Relaxed point defects in Ge3Li6CdTe2S4Se4 (Pc)

Each is one defect in a periodic cell, named by the atoms that it adds and removes. Nearby atoms may have rearranged, and its site needn't be the most stable one. Unless it was free, the lattice is the bulk crystal's, which may come from another functional.

Te in place of one Li atom (Cd4Ge12Li23S16Se16Te9, charge -1), loosely relaxed in r2SCAN:
80
Lattice="3.9624 7.0419 -9.8211 3.9624 -7.0419 -9.8211 -13.9395 0 0.0647" pbc="T T T"
Li 4.172 0.893 -17.278
Te -4.868 1.162 -17.324
Li -4.499 -1.583 -16.546
Se 0.54 -1.25 -16.471
S -6.768 -2.339 -16.259
Li 0.745 1.155 -15.585
Se -1.588 2.078 -15.545
S 5.554 0.911 -15.302
Li -6.471 2.408 -15.235
Ge -7.904 -1.188 -14.774
Cd -0.996 -2.546 -14.7
Te 3.772 -2.447 -14.402
Se -3.271 -1.17 -14.378
Li -2.985 1.266 -13.588
Li 4.151 1.926 -13.549
S 1.769 1.316 -13.414
S -4.988 2.57 -13.328
Ge -4.516 -2.413 -12.813
Ge -4.581 4.66 -12.8
Li 2.167 -0.898 -12.628
Te -6.777 -1.183 -12.39
Se 0.144 4.57 -12.384
Se 0.237 -2.535 -12.345
Ge 0.592 2.324 -11.864
Ge 0.566 -4.816 -11.806
Li -6.44 1.643 -11.679
Li -6.499 -5.3 -11.631
Se -1.416 1.108 -11.553
S -8.582 2.697 -11.499
S -8.834 -4.726 -11.316
S 3.999 -0.579 -11.094
Se -3.517 -2.141 -10.675
Se -3.546 4.906 -10.679
Li -1.12 -1.279 -10.562
Li -1.194 5.832 -10.618
S 3.609 6.036 -10.416
Li -8.286 4.746 -10.33
Li -8.545 -2.586 -10.174
Ge -9.679 1.419 -10.119
Ge 3.95 -5.927 -9.944
Cd -2.991 -4.578 -9.804
Cd -2.961 2.459 -9.833
Te 1.894 2.398 -9.576
Se -5.305 -5.91 -9.469
Se -5.281 1.225 -9.488
Te 1.66 -4.801 -9.435
Te 3.181 -1.521 -8.799
Li -4.94 -1.231 -8.769
Li -4.924 5.744 -8.723
Li 2.144 5.142 -8.649
S -6.873 -2.596 -8.405
S -0.193 5.789 -8.411
S -0.246 -1.381 -8.332
S -6.941 4.581 -8.348
Ge -6.512 -4.676 -7.868
Ge -6.565 2.455 -7.89
Te -8.758 0.999 -7.685
Li 0.481 0.774 -7.646
Se -1.643 2.394 -7.521
Se -1.834 -4.606 -7.418
Ge -1.506 -2.323 -6.871
Ge -1.362 4.655 -6.943
Li -8.519 -1.769 -6.849
Se -3.548 -1.158 -6.628
S -10.828 -2.401 -6.226
Li -3.133 1.219 -5.772
Se -5.512 2.095 -5.771
S 1.552 0.968 -5.491
Li -10.392 2.444 -5.529
Cd -5.054 -2.487 -4.924
Ge 1.93 -1.123 -4.944
Se -7.358 -1.179 -4.619
Te -0.317 -2.401 -4.498
Li -6.968 1.267 -3.876
Li 0.109 1.869 -3.709
S -2.213 1.176 -3.507
S -8.962 2.551 -3.522
Te -10.755 -1.025 -2.565
Li -1.751 -0.97 -2.56
Se -5.491 1.13 -1.779

Te in place of one Li atom (Cd4Ge12Li23S16Se16Te9, charge -3), loosely relaxed in r2SCAN:
80
Lattice="3.9624 7.0419 -9.8211 3.9624 -7.0419 -9.8211 -13.9395 0 0.0647" pbc="T T T"
Te -4.858 1.152 -17.29
Li 4.163 0.956 -17.198
Li -4.506 -1.625 -16.564
Se 0.54 -1.165 -16.434
S -6.808 -2.338 -16.247
Se -1.546 2.095 -15.539
Li 0.833 1.19 -15.418
S 5.588 0.9 -15.279
Li -6.504 2.505 -15.187
Cd -0.926 -2.538 -14.707
Ge -7.908 -1.208 -14.72
Te 3.714 -2.404 -14.381
Se -3.205 -1.175 -14.419
Li -2.965 1.266 -13.609
Li 4.161 1.906 -13.535
S -4.966 2.552 -13.321
S 1.783 1.288 -13.189
Ge -4.463 -2.416 -12.862
Ge -4.581 4.649 -12.808
Li 2.161 -0.952 -12.462
Te -6.705 -1.217 -12.362
Se 0.136 4.603 -12.449
Se 0.22 -2.566 -12.308
Ge 0.566 -4.842 -11.774
Li -6.413 -5.34 -11.664
Li -6.473 1.648 -11.67
Ge 0.562 2.398 -11.686
Se -1.464 1.14 -11.558
S -8.546 2.68 -11.617
S 4.241 -1.054 -11.44
S -8.766 -4.878 -11.334
Se -3.485 -2.161 -10.691
Se -3.541 4.904 -10.683
Li -1.176 5.799 -10.652
Li -1.115 -1.218 -10.547
Ge 4.021 1.304 -10.41
Li -8.461 -2.75 -10.254
Li -8.303 4.597 -10.334
S 3.61 5.968 -10.345
Ge 3.988 -5.998 -9.931
Cd -2.961 -4.58 -9.764
Cd -3.007 2.432 -9.822
Se -5.283 -5.907 -9.455
Se -5.317 1.215 -9.463
Te 1.683 -4.857 -9.413
Te 1.594 2.705 -9.391
Te 3.206 -1.541 -9.227
Li -4.949 -1.238 -8.806
Li -4.91 5.737 -8.694
Li 2.03 5.282 -8.605
S -6.887 -2.603 -8.396
S -0.297 5.947 -8.412
S -0.191 -1.327 -8.338
S -6.918 4.547 -8.344
Ge -6.503 -4.675 -7.85
Ge -6.598 2.416 -7.82
Te -8.787 1.096 -7.736
Li 0.402 0.898 -7.645
Se -1.778 2.444 -7.47
Se -1.826 -4.547 -7.365
Li -8.629 -1.603 -6.965
Ge -1.458 -2.248 -6.863
Ge -1.367 4.708 -6.946
Se -3.533 -1.113 -6.669
S -10.861 -2.364 -6.296
Li -3.139 1.224 -5.708
Se -5.471 2.11 -5.714
Li -10.338 2.388 -5.632
S 1.542 0.976 -5.478
Cd -5.054 -2.444 -4.96
Ge 1.965 -1.126 -4.967
Se -7.386 -1.196 -4.657
Te -0.305 -2.396 -4.488
Li -6.954 1.231 -3.896
Li 0.109 1.9 -3.72
S -8.916 2.544 -3.565
S -2.198 1.144 -3.463
Te -10.738 -1.018 -2.559
Li -1.723 -1.013 -2.514
Se -5.5 1.114 -1.759

Te in place of one Li atom (Cd4Ge12Li23S16Se16Te9, charge +2, atomic moments summing to 0.6 μB), loosely relaxed in r2SCAN:
80
Lattice="3.9624 7.0419 -9.8211 3.9624 -7.0419 -9.8211 -13.9395 0 0.0647" pbc="T T T"
Li 4.253 0.957 -17.362
Te -4.856 1.171 -17.346
Li -4.5 -1.552 -16.731
Se 0.587 -1.132 -16.546
S -6.726 -2.268 -16.293
Se -1.583 2.128 -15.599
Li 0.823 1.202 -15.546
S 5.576 1.01 -15.359
Li -6.523 2.589 -15.431
Ge -7.879 -1.085 -14.858
Cd -0.658 -2.655 -14.822
Se -3.186 -1.493 -14.473
Te 3.841 -2.365 -14.407
Li 4.106 1.881 -13.601
S 1.767 1.167 -13.339
S -5.161 2.775 -13.327
Te -3.21 0.94 -13.202
Ge -4.59 -2.517 -12.767
Ge -4.533 4.853 -12.786
Te -6.742 -1.065 -12.486
Se 0.325 -2.513 -12.403
Li 2.353 -0.976 -12.434
Se 0.23 4.558 -12.412
Ge 0.72 2.355 -11.851
Ge 0.62 -4.786 -11.829
Li -6.512 -5.411 -11.628
Li -6.521 1.704 -11.61
S -8.78 -4.735 -11.372
S -8.802 2.282 -11.383
Se -1.366 1.148 -11.283
Se -3.535 -2.152 -10.689
Se -3.496 5.001 -10.672
Li -1.125 -1.442 -10.646
Li -1.106 5.85 -10.636
Li -8.422 -2.524 -10.419
S 3.609 -1.004 -10.417
Li -8.429 4.483 -10.408
S 3.626 6.053 -10.443
Ge 4.025 -5.922 -9.99
Ge -9.889 1.093 -9.901
Cd -2.953 -4.594 -9.811
Cd -3.128 2.62 -9.63
Se -5.296 -5.865 -9.462
Te 1.791 -4.682 -9.489
Se -5.324 1.164 -9.483
Te 1.805 2.374 -9.481
Li -4.957 -1.299 -8.752
Li 2.129 -1.91 -8.678
Li 2.186 5.169 -8.667
Li -4.971 5.775 -8.745
S -6.952 4.477 -8.464
S -6.983 -2.535 -8.443
S -0.205 -1.254 -8.441
S -0.126 5.825 -8.439
Ge -6.579 -4.62 -7.941
Ge -6.556 2.403 -7.885
Li 0.27 0.911 -7.557
Te -8.815 1.156 -7.511
Se -1.769 -4.573 -7.449
Se -1.727 2.503 -7.427
Ge -1.388 -2.313 -6.928
Ge -1.305 4.77 -6.933
Li -8.451 -1.583 -6.788
Se -3.443 -1.161 -6.695
S -10.726 -2.231 -6.48
Se -5.526 2.069 -5.773
Li -3.139 1.178 -5.722
S 1.579 1.009 -5.554
Li -10.458 2.556 -5.509
Ge 2.053 -1.08 -5.092
Cd -4.957 -2.444 -4.947
Te -0.162 -2.384 -4.601
Se -7.246 -1.095 -4.602
Li -6.944 1.332 -3.809
Li 0.143 1.888 -3.762
S -2.171 1.177 -3.51
S -9.028 2.486 -3.52
Te -10.811 -1.081 -2.614
Li -1.646 -0.977 -2.636
Se -5.419 1.155 -1.767

Te in place of one Li atom (Cd4Ge12Li23S16Se16Te9, charge -2, atomic moments summing to 0.6 μB), relaxed in r2SCAN:
80
Lattice="3.9624 7.0419 -9.8211 3.9624 -7.0419 -9.8211 -13.9395 0 0.0647" pbc="T T T"
Li 4.174 0.909 -17.266
Te -4.865 1.15 -17.312
Li -4.512 -1.615 -16.557
Se 0.545 -1.21 -16.479
S -6.795 -2.357 -16.253
Li 0.767 1.173 -15.56
Se -1.579 2.08 -15.559
S 5.564 0.904 -15.304
Li -6.488 2.439 -15.213
Ge -7.908 -1.196 -14.758
Cd -0.939 -2.495 -14.677
Te 3.74 -2.413 -14.382
Se -3.252 -1.178 -14.4
Li -2.992 1.259 -13.62
Li 4.12 1.898 -13.558
S 1.723 1.312 -13.369
S -4.983 2.556 -13.322
Ge -4.499 -2.417 -12.831
Ge -4.578 4.647 -12.798
Li 2.173 -0.889 -12.56
Te -6.758 -1.199 -12.378
Se 0.122 4.589 -12.427
Se 0.247 -2.531 -12.303
Ge 0.569 -4.82 -11.784
Ge 0.541 2.349 -11.817
Li -6.472 -5.32 -11.651
Li -6.45 1.647 -11.663
Se -1.474 1.111 -11.581
S -8.559 2.701 -11.615
S -8.809 -4.769 -11.313
S 4.094 -0.662 -11.203
Se -3.508 -2.153 -10.681
Se -3.551 4.899 -10.671
Li -1.126 -1.245 -10.551
Li -1.192 5.812 -10.63
Li -8.276 4.674 -10.352
S 3.616 6.002 -10.392
Li -8.541 -2.61 -10.205
Ge -9.688 1.421 -10.163
Ge 3.963 -5.959 -9.941
Cd -2.984 -4.587 -9.798
Cd -2.979 2.438 -9.828
Te 1.73 2.471 -9.551
Se -5.3 -5.918 -9.472
Se -5.294 1.227 -9.456
Te 1.68 -4.807 -9.423
Te 3.204 -1.487 -8.919
Li -4.948 -1.232 -8.786
Li 2.096 5.128 -8.652
Li -4.939 5.73 -8.713
S -6.88 -2.603 -8.406
S -0.221 5.832 -8.414
S -0.225 -1.352 -8.336
S -6.939 4.541 -8.338
Ge -6.517 -4.681 -7.875
Ge -6.54 2.429 -7.794
Li 0.43 0.832 -7.644
Te -8.694 1.026 -7.586
Se -1.694 2.41 -7.496
Se -1.825 -4.579 -7.412
Ge -1.49 -2.286 -6.875
Li -8.563 -1.713 -6.891
Ge -1.362 4.672 -6.942
Se -3.551 -1.14 -6.647
S -10.861 -2.402 -6.27
Li -3.099 1.209 -5.73
Se -5.417 2.136 -5.695
Li -10.35 2.401 -5.573
S 1.548 0.968 -5.491
Ge 1.932 -1.133 -4.964
Cd -5.065 -2.475 -4.947
Se -7.374 -1.194 -4.629
Te -0.329 -2.406 -4.497
Li -6.947 1.255 -3.899
Li 0.119 1.894 -3.711
S -2.192 1.167 -3.47
S -8.935 2.544 -3.534
Te -10.746 -1.023 -2.574
Li -1.747 -0.992 -2.537
Se -5.49 1.123 -1.775

Te in place of one Cd atom (Cd3Ge12Li24S16Se16Te9, charge +2), loosely relaxed in r2SCAN:
80
Lattice="3.9624 7.0419 -9.8211 3.9624 -7.0419 -9.8211 -13.9395 0 0.0647" pbc="T T T"
Li 4.273 0.938 -17.391
Te -4.824 1.128 -17.318
Li -4.464 -1.665 -16.587
Se 0.519 -1.172 -16.504
S -6.761 -2.28 -16.304
Li 0.912 1.16 -15.574
Se -1.528 2.124 -15.508
S 5.576 0.985 -15.375
Li -6.482 2.545 -15.298
Cd -0.982 -2.523 -14.752
Ge -7.901 -1.11 -14.843
Te 3.809 -2.389 -14.432
Se -3.284 -1.177 -14.416
Li 4.142 1.829 -13.585
Li -3.051 1.218 -13.548
S 1.798 1.119 -13.353
S -4.999 -4.461 -13.349
S -5.021 2.56 -13.337
Ge -4.543 -2.382 -12.819
Ge -4.663 4.601 -12.676
Te -6.8 -1.121 -12.453
Se 0.178 4.458 -12.548
Se 0.266 -2.513 -12.408
Li 2.331 -1.044 -12.442
Ge 0.564 2.118 -11.874
Ge 0.633 -4.758 -11.83
Li -6.48 1.596 -11.679
Li -6.425 -5.383 -11.643
Se -1.497 1.073 -11.547
S -8.751 2.299 -11.401
S -8.714 -4.722 -11.32
Se -3.526 -2.113 -10.69
Li -1.129 -1.32 -10.662
Li -1.207 5.846 -10.66
Se -3.536 4.887 -10.636
S 3.618 -0.975 -10.42
Li -8.468 4.481 -10.372
S 3.588 6.07 -10.438
Li -8.38 -2.497 -10.35
Ge -9.887 -5.914 -9.908
Cd -2.945 -4.54 -9.865
Ge -9.883 1.134 -9.94
Cd -2.998 2.442 -9.774
Te 1.794 2.447 -9.584
Te 1.821 -4.647 -9.481
Se -5.315 1.15 -9.486
Se -5.258 -5.863 -9.419
Li -4.944 -1.271 -8.803
Li 2.193 -1.893 -8.655
Li -4.972 5.727 -8.723
Li 2.138 5.229 -8.645
S -0.206 5.82 -8.472
S -0.133 -1.216 -8.448
S -6.974 4.473 -8.447
S -6.914 -2.526 -8.279
Ge -6.558 -4.65 -7.906
Ge -6.541 2.398 -7.903
Se -1.736 -4.553 -7.491
Li 0.335 0.967 -7.546
Te -8.833 1.182 -7.534
Se -1.715 2.478 -7.473
Ge -1.238 -2.338 -6.94
Ge -1.368 4.749 -6.946
Li -8.522 -1.54 -6.775
Se -3.284 -1.079 -6.743
S -10.735 -2.289 -6.423
Se -5.525 2.072 -5.781
Li -3.108 1.357 -5.697
S 1.607 0.986 -5.507
Li -10.436 2.569 -5.475
Te -5.07 -2.379 -5.039
Ge -11.863 -1.1 -4.976
Te -0.143 -2.418 -4.579
Se -7.461 -1.084 -4.454
Li -6.916 1.431 -3.785
Li 0.184 1.919 -3.717
S -2.146 1.206 -3.509
Li -1.615 -0.931 -2.672
Te -10.827 -1.107 -2.553
Se -5.396 1.143 -1.769

Te in place of one Cd atom (Cd3Ge12Li24S16Se16Te9, charge +1, atomic moments summing to 0.6 μB), loosely relaxed in r2SCAN:
80
Lattice="3.9624 7.0419 -9.8211 3.9624 -7.0419 -9.8211 -13.9395 0 0.0647" pbc="T T T"
Li 4.295 0.944 -17.366
Te -4.825 1.117 -17.349
Li -4.47 -1.654 -16.557
Se 0.511 -1.121 -16.457
S -6.769 -2.264 -16.286
Se -1.544 2.365 -15.612
Li 0.891 1.261 -15.517
S 5.579 0.995 -15.339
Li -6.452 2.523 -15.256
Ge -7.909 -1.105 -14.82
Cd -0.991 -2.507 -14.738
Te 3.79 -2.366 -14.391
Se -3.272 -1.125 -14.4
Li -2.95 1.319 -13.553
Li 4.129 1.861 -13.55
S -4.983 -4.437 -13.377
S 1.796 1.206 -13.3
S -4.998 2.546 -13.292
Ge -4.527 -2.365 -12.819
Ge -4.672 4.602 -12.633
Se 0.255 -2.523 -12.4
Te -6.799 -1.127 -12.439
Li 2.276 -0.963 -12.435
Se 0.232 4.523 -12.361
Ge 0.611 -4.775 -11.837
Ge 0.605 2.277 -11.802
Li -6.431 -5.426 -11.709
Li -6.467 1.581 -11.647
Se -1.439 1.121 -11.525
S -8.734 -4.801 -11.377
S -8.738 2.275 -11.362
Se -3.514 -2.119 -10.692
Li -1.115 -1.264 -10.652
Se -3.556 4.899 -10.587
Li -1.178 5.785 -10.633
Li -8.455 -2.557 -10.494
S 3.617 -0.996 -10.447
S 3.578 6.021 -10.428
Li -8.477 4.449 -10.335
Ge -9.897 -5.964 -9.932
Cd -2.943 -4.557 -9.864
Ge -9.874 1.1 -9.908
Cd -2.955 2.45 -9.776
Se -5.274 -5.877 -9.468
Te 1.834 -4.68 -9.501
Se -5.285 1.157 -9.462
Te 1.838 2.377 -9.48
Li -4.999 -1.301 -8.838
Li 2.27 -1.945 -8.656
Li 2.114 5.143 -8.656
Li -4.992 5.736 -8.68
S -7.039 -2.537 -8.492
S -0.018 -1.255 -8.485
S -6.985 4.447 -8.404
S -0.205 5.833 -8.42
Ge -6.597 -4.616 -8.005
Ge -6.524 2.371 -7.87
Se -1.712 -4.564 -7.5
Li 0.338 0.931 -7.536
Te -8.79 1.118 -7.519
Se -1.71 2.506 -7.438
Ge -1.195 -2.334 -6.996
Se -3.204 -1.067 -6.919
Ge -1.382 4.777 -6.904
Li -8.498 -1.613 -6.78
S -10.726 -2.326 -6.403
Li -3.102 1.278 -5.719
Se -5.502 2.073 -5.746
S 1.639 0.972 -5.505
Li -10.411 2.561 -5.512
Te -5.189 -2.172 -5.351
Ge -11.871 -1.127 -4.969
Te -0.172 -2.414 -4.594
Se -7.569 -1.088 -4.44
Li -6.932 1.375 -3.784
Li 0.15 1.894 -3.763
S -2.166 1.174 -3.506
Li -1.682 -0.991 -2.633
Te -10.882 -1.157 -2.517
Se -5.406 1.11 -1.762

Te in place of one Ge atom (Cd4Ge11Li24S16Se16Te9, charge +2), loosely relaxed in r2SCAN:
80
Lattice="3.9624 7.0419 -9.8211 3.9624 -7.0419 -9.8211 -13.9395 0 0.0647" pbc="T T T"
Te -4.803 1.012 -17.384
Li 4.372 1.019 -17.44
Li -4.475 -1.739 -16.592
Se 0.477 -1.162 -16.539
S -6.785 -2.29 -16.258
Li 0.816 1.187 -15.568
Se -1.562 2.127 -15.593
S 5.579 1.005 -15.352
Li -6.475 2.506 -15.327
Ge 6.01 -1.098 -14.894
Cd -0.989 -2.526 -14.798
Se -3.279 -1.163 -14.451
Te 3.743 -2.299 -14.379
Li -2.842 1.201 -13.625
Li 4.098 1.876 -13.588
S -4.931 2.399 -13.367
S -5.009 -4.434 -13.315
S 1.777 1.194 -13.339
Te -4.672 4.683 -12.875
Ge -4.483 -2.36 -12.838
Te -6.792 -1.131 -12.454
Se 0.24 -2.508 -12.45
Li 2.241 -0.934 -12.38
Se 0.197 4.508 -12.409
Ge 0.621 -4.753 -11.912
Ge 0.595 2.262 -11.84
S -8.597 -5.515 -11.636
Li -6.489 1.566 -11.627
Se -1.431 1.074 -11.541
S -8.757 2.253 -11.387
Li -6.283 -4.519 -11.317
Se -3.522 -2.114 -10.685
Se -3.475 4.856 -10.652
Li -1.091 5.815 -10.662
Li -1.102 -1.303 -10.633
Li -8.473 -2.262 -10.389
S 3.399 5.812 -10.362
S 3.509 -0.958 -10.334
Li -8.538 4.432 -10.344
Ge 4.002 -6.233 -9.966
Ge -9.919 1.154 -9.887
Cd -2.895 -4.535 -9.798
Cd -2.951 2.349 -9.79
Te 2.036 -4.567 -9.655
Se -5.241 -5.873 -9.5
Se -5.298 1.117 -9.473
Te 1.772 2.373 -9.5
Li -5.005 -1.355 -8.772
Li -5.01 5.741 -8.779
S -7.029 -2.668 -8.519
S -6.978 4.436 -8.468
Li 2.007 5.038 -8.55
S -0.065 -1.344 -8.438
S -0.223 5.873 -8.413
Li 2.301 -1.793 -8.342
Ge -6.518 -4.72 -7.898
Ge -6.53 2.367 -7.899
Li 0.242 0.897 -7.667
Te -8.811 1.165 -7.515
Se -1.727 2.515 -7.46
Se -1.696 -4.593 -7.445
Ge -1.33 -2.328 -6.948
Ge -1.408 4.788 -6.928
Li -8.387 -1.54 -6.811
Se -3.375 -1.145 -6.788
S -10.626 -2.158 -6.058
Li -3.152 1.21 -5.785
Se -5.534 2.063 -5.767
S 1.541 1.093 -5.663
Li -10.441 2.568 -5.455
Cd -4.757 -2.517 -5.014
Ge 1.924 -0.921 -4.927
Te -0.207 -2.358 -4.556
Se -7.084 -1.113 -4.636
Li 0.009 1.96 -4.02
Li -6.932 1.385 -3.76
S -2.199 1.141 -3.561
Li -1.751 -1.011 -2.628
Te -11.151 -0.43 -2.361
Se -5.378 1.145 -1.726

Te in place of one Ge atom (Cd4Ge11Li24S16Se16Te9, charge +1, atomic moments summing to 0.6 μB), loosely relaxed in r2SCAN:
80
Lattice="3.9624 7.0419 -9.8211 3.9624 -7.0419 -9.8211 -13.9395 0 0.0647" pbc="T T T"
Li 4.235 0.941 -17.348
Te -4.822 1.125 -17.336
Li -4.488 -1.636 -16.61
Se 0.52 -1.168 -16.524
S -6.772 -2.279 -16.295
Li 0.81 1.207 -15.565
Se -1.565 2.131 -15.599
Li -6.481 2.508 -15.367
S 5.561 0.99 -15.342
Cd -0.979 -2.502 -14.762
Ge -7.905 -1.11 -14.831
Te 3.794 -2.362 -14.399
Se -3.299 -1.197 -14.432
Li -2.886 1.187 -13.656
Li 4.1 1.875 -13.571
S -4.979 2.391 -13.361
S 1.777 1.187 -13.335
Te -4.588 4.687 -12.874
Ge -4.534 -2.4 -12.827
Se 0.249 -2.509 -12.414
Te -6.807 -1.144 -12.44
Li 2.293 -0.968 -12.415
Se 0.254 4.529 -12.396
Ge 0.592 -4.756 -11.827
Ge 0.615 2.269 -11.824
Li -6.478 -5.268 -11.644
Se -1.446 1.123 -11.564
Li -6.515 1.548 -11.646
S -8.818 -4.714 -11.378
S -8.766 2.267 -11.372
Se -3.531 -2.117 -10.7
Li -1.126 -1.269 -10.653
Li -1.091 5.834 -10.666
Se -3.47 4.881 -10.578
Li -8.438 -2.55 -10.399
S 3.598 -1.007 -10.392
S 3.589 6.067 -10.423
Li -8.504 4.444 -10.346
Ge -9.911 -5.913 -9.893
Ge -9.897 1.1 -9.899
Cd -3 -4.56 -9.834
Cd -2.942 2.359 -9.763
Se -5.311 -5.873 -9.497
Te 1.79 -4.674 -9.476
Se -5.305 1.158 -9.485
Te 1.819 2.394 -9.486
Li -4.973 -1.303 -8.774
Li 2.132 5.158 -8.663
Li -5.017 5.785 -8.714
Li 2.221 -1.936 -8.567
S -6.976 -2.569 -8.446
S -0.113 -1.255 -8.438
S -6.98 4.47 -8.449
S -0.197 5.818 -8.427
Ge -6.539 -4.647 -7.901
Ge -6.53 2.397 -7.895
Li 0.317 0.939 -7.578
Se -1.767 -4.555 -7.488
Te -8.796 1.156 -7.509
Se -1.719 2.47 -7.435
Ge -1.353 -2.301 -6.966
Ge -1.375 4.743 -6.922
Li -8.397 -1.548 -6.809
Se -3.388 -1.108 -6.755
S -10.646 -2.226 -6.282
Se -5.513 2.093 -5.776
Li -3.131 1.227 -5.711
S 1.576 1.04 -5.542
Li -10.427 2.565 -5.496
Cd -4.754 -2.52 -4.999
Ge 2.002 -1.041 -5.016
Se -7.034 -1.069 -4.687
Te -0.187 -2.372 -4.605
Li -6.92 1.393 -3.807
Li 0.107 1.913 -3.759
S -2.194 1.176 -3.487
S -8.967 2.565 -3.539
Li -1.672 -0.976 -2.614
Te -11.094 -0.923 -2.457
Se -5.435 1.147 -1.754

Li in place of one S atom (Cd4Ge12Li25S15Se16Te8, charge +1), relaxed in r2SCAN:
80
Lattice="3.9624 7.0419 -9.8211 3.9624 -7.0419 -9.8211 -13.9395 0 0.0647" pbc="T T T"
Li 4.347 0.975 -17.381
Te -4.807 1.083 -17.309
Li 0.282 1.266 -16.85
Li -4.462 -1.683 -16.574
S -6.765 -2.299 -16.278
Se 0.459 -1.199 -16.292
Se -1.596 2.183 -15.457
S 5.667 1.002 -15.395
Li -6.399 2.598 -15.35
Ge -7.856 -1.098 -14.817
Cd -1.074 -2.771 -14.709
Te 3.802 -2.302 -14.372
Se -3.248 -1.179 -14.382
Li -0.79 0.073 -13.976
Li 4.414 2.049 -13.658
Li -3.165 1.364 -13.552
S -4.962 -4.455 -13.285
S -5.116 2.616 -13.297
Ge -4.513 -2.381 -12.75
Ge -4.558 4.666 -12.742
Se 0.192 -2.456 -12.367
Te -6.779 -1.103 -12.42
Li 2.287 -0.985 -12.392
Se 0.394 4.434 -12.344
Ge 0.899 2.059 -12.059
Ge 0.66 -4.733 -11.828
Se -1.39 1.136 -11.668
Li -6.504 1.652 -11.603
Li -6.342 -5.413 -11.546
S -8.652 -4.776 -11.302
S -8.795 2.293 -11.337
Li -1.09 5.697 -10.689
Se -3.528 -2.095 -10.624
Li -1.179 -1.155 -10.593
Se -3.503 4.903 -10.631
Li -8.442 -2.54 -10.36
S 3.587 -0.968 -10.428
Li -8.44 4.505 -10.375
S 3.581 6.065 -10.399
Ge -9.859 -5.932 -9.886
Cd -2.804 -4.506 -9.893
Ge 3.999 1.139 -9.913
Cd -2.938 2.431 -9.881
Te 1.866 -4.606 -9.495
Se -5.257 1.123 -9.484
Te 1.766 2.359 -9.499
Se -5.143 -5.864 -9.295
Li -4.982 -1.315 -8.687
Li 2.076 5.111 -8.662
Li -4.935 5.662 -8.67
Li 2.126 -1.815 -8.638
S -6.99 -2.585 -8.375
S -0.195 -1.12 -8.387
S -6.953 4.421 -8.403
S -0.273 5.888 -8.392
Ge -6.519 2.329 -7.908
Ge -6.554 -4.646 -7.81
Se -1.603 -4.501 -7.496
Li 0.347 1.028 -7.492
Te -8.77 1.096 -7.502
Se -1.744 2.526 -7.481
Ge -1.363 -2.227 -6.904
Ge -1.389 4.769 -6.882
Li -8.424 -1.622 -6.698
Se -3.446 -1.161 -6.642
S -10.732 -2.231 -6.441
Se -5.52 1.93 -5.779
Li -3.079 1.211 -5.741
S 1.645 1.039 -5.479
Li -10.356 2.54 -5.464
Ge -11.847 -1.06 -4.961
Cd -4.864 -2.408 -4.756
Te -0.174 -2.306 -4.552
Se -7.249 -1.193 -4.51
Li -6.957 1.249 -3.789
Li 0.24 1.953 -3.688
S -2.095 1.288 -3.515
Te -10.758 -1.075 -2.562
Li -1.693 -0.904 -2.6
Se -5.332 1.116 -1.78

Li in place of one S atom (Cd4Ge12Li25S15Se16Te8, charge +3), loosely relaxed in r2SCAN:
80
Lattice="3.9624 7.0419 -9.8211 3.9624 -7.0419 -9.8211 -13.9395 0 0.0647" pbc="T T T"
Te -4.783 0.964 -17.312
Li -4.401 -1.801 -16.483
Se 0.565 -1.164 -16.516
Li 0.82 1.175 -15.512
Se -1.528 2.084 -15.534
Li -5.763 2.803 -15.433
Cd -0.986 -2.505 -14.799
Ge -7.839 -1.925 -14.563
Te 3.666 -2.3 -14.39
Se -3.27 -1.174 -14.347
Li -2.925 1.266 -13.58
S -4.881 -4.525 -13.252
S 1.721 1.116 -13.293
Li 3.767 2.221 -13.256
S -4.941 2.53 -13.274
Ge -4.515 4.622 -12.753
Ge -4.401 -2.456 -12.746
Se 0.239 -2.484 -12.419
Te -6.751 -1.22 -12.414
Se 0.264 4.481 -12.431
Li 2.237 -0.941 -12.283
Ge 0.651 -4.708 -11.841
Ge 0.547 2.23 -11.81
Li -6.371 -5.466 -11.616
Li -6.434 1.771 -11.591
Se -1.479 1.085 -11.503
S -8.678 -4.879 -11.368
S -8.72 2.325 -11.372
Se -1.351 -5.9 -11.335
Li -1.123 5.637 -10.694
Se -3.502 -2.093 -10.597
Li -1.109 -1.269 -10.601
Se -3.522 4.919 -10.636
S 3.752 -0.996 -10.483
Li -8.411 -2.692 -10.352
S 3.566 5.995 -10.361
Li -8.425 4.5 -10.347
Ge -9.812 -6.015 -9.881
Ge -9.834 1.116 -9.922
Cd -3.012 2.454 -9.827
Cd -3.02 -4.509 -9.708
Te 1.982 -4.537 -9.551
Se -5.299 1.11 -9.465
Te 1.814 2.278 -9.494
Se -5.241 -5.918 -9.416
Li -0.302 -6.047 -8.849
Li 2.3 -1.605 -8.718
Li -5.067 -1.343 -8.73
Li 2.132 4.99 -8.666
Li -4.974 5.705 -8.717
S -0.125 5.719 -8.465
S -7.036 -2.665 -8.376
S -6.963 4.423 -8.4
S -0.159 -1.335 -8.33
Ge -6.492 2.354 -7.86
Ge -6.498 -4.719 -7.832
Li 0.322 0.908 -7.519
Te -8.76 1.092 -7.536
Se -1.728 2.433 -7.481
Se -1.697 -4.515 -7.318
Li 0.881 -3.437 -7.19
Ge -1.4 4.693 -7.025
Ge -1.547 -2.194 -6.842
Li -8.503 -1.599 -6.803
Se -3.558 -1.07 -6.653
S -10.873 -2.338 -6.461
S -10.699 4.511 -6.441
Li -3.146 1.292 -5.705
Se -5.523 2.086 -5.718
S 1.662 0.991 -5.512
Li -10.213 2.281 -5.427
Cd -5.031 -2.496 -4.904
Ge -11.889 -1.093 -4.91
Se -7.327 -1.183 -4.567
Te -0.26 -2.261 -4.517
Li -6.844 1.2 -3.68
Li 0.159 1.814 -3.712
S -2.178 1.19 -3.491
Te -10.756 -1.164 -2.571
Li -1.76 -0.931 -2.491
